Relaxed surfaces of TiC3TaW (P3m1)

Miller indices refer to the conventional cell with roughly a = 3.1 Å, c = 7.6 Å. A slab's termination, or an adsorbate's site, needn't be the most stable one. Unless it was free, the lattice is the bulk crystal's, which may come from another functional.

A (10-12) slab (15 C, 5 Ta, 5 Ti and 5 W atoms), relaxed in r2SCAN with the first 6 atoms held:
30
Lattice="3.1001 0 0 0 9.2971 0 0 0 23.7017" pbc="T T F"
Ta 0 0.01 11.845
C 1.55 4.664 11.849
Ti 0 6.192 11.833
C 1.55 7.744 11.835
C 1.55 1.593 11.868
W 0 3.137 11.865
C 1.55 4.718 7.31
C 1.55 1.566 7.439
C 1.55 7.727 7.442
Ta 0 3.16 7.556
Ti 0 9.25 7.557
W 0 6.209 7.665
Ta 1.55 1.55 9.641
C 0 3.139 9.642
W 1.55 4.684 9.649
C 0 9.285 9.645
C 0 6.22 9.672
Ti 1.55 7.756 9.699
W 1.55 1.619 14.043
C 0 3.135 14.025
Ti 1.55 4.645 14.015
Ta 1.55 7.766 14.018
C 0 0.058 14.058
C 0 6.2 14.057
W 0 0.059 16.058
Ti 0 3.098 16.103
Ta 0 6.214 16.147
C 1.55 4.674 16.248
C 1.55 1.561 16.306
C 1.55 7.804 16.344
